Relaxed structures: Fm-3m Na2Se(111) on Fm-3m SrCl2(111)

1 cell of Na2Se(111) on 1 of SrCl2(111), with [01-1] along [10-1]; the film is strained by +3.4% and +3.4% in the plane and −1.9% along its normal. The learned potential PET-MAD placed the film on the substrate, for up to three pairs of terminations. DFT then relaxed up to 6 Å on each side of the interface, with the rest of the substrate held and the rest of the film rigid, and the same atoms of each slab alone.

The interface (10 Cl, 10 Na, 5 Se and 5 Sr atoms), relaxed in r2SCAN+rVV10:
30
Lattice="4.923 0 0 -2.4615 4.2634 0 0 0 50.4" pbc="T T F"
Cl 2.463 1.424 6.978
Sr -0.002 2.84 8.08
Cl 0.001 0.001 9.08
Cl -0.001 2.842 11.077
Sr 0 0 12.077
Cl 2.462 1.421 13.082
Cl 0 0 15.092
Sr 2.462 1.421 16.097
Cl 0 2.842 17.102
Cl 2.462 1.421 19.111
Sr 0 2.842 20.116
Cl 0.001 0.001 21.105
Cl 0.002 2.841 23.139
Sr -2.459 4.263 24.119
Cl 2.464 1.42 25.02
Na 0.005 2.844 26.627
Se -2.457 4.263 27.396
Na 2.466 1.419 28.249
Na -2.458 4.258 30.282
Se 2.466 1.417 31.168
Na 0.006 2.838 32.094
Na 2.467 1.417 34.059
Se 0.005 2.838 34.985
Na -2.456 4.259 35.91
Na 0.006 2.838 37.875
Se -2.457 4.259 38.801
Na 2.467 1.41 39.729
Na 0.005 0.007 41.673
Se 2.469 1.421 42.652
Na 0.005 2.841 43.441

The strained slab of Fm-3m Na2Se(111) alone (10 Na and 5 Se atoms), relaxed in r2SCAN+rVV10:
15
Lattice="4.923 0 0 -2.4615 4.2634 0 0 0 30.24" pbc="T T F"
Na 0.012 2.845 6.674
Se 0.01 0.003 7.453
Na 2.474 1.423 8.418
Na -2.453 4.259 10.367
Se 2.47 1.415 11.293
Na 0.009 2.836 12.219
Na 2.47 1.415 14.184
Se 0.008 2.836 15.11
Na -2.453 4.258 16.035
Na 0.009 2.837 18
Se -2.453 4.257 18.926
Na 2.47 1.409 19.854
Na 0.008 0.005 21.798
Se 2.473 1.419 22.777
Na 0.008 2.84 23.566
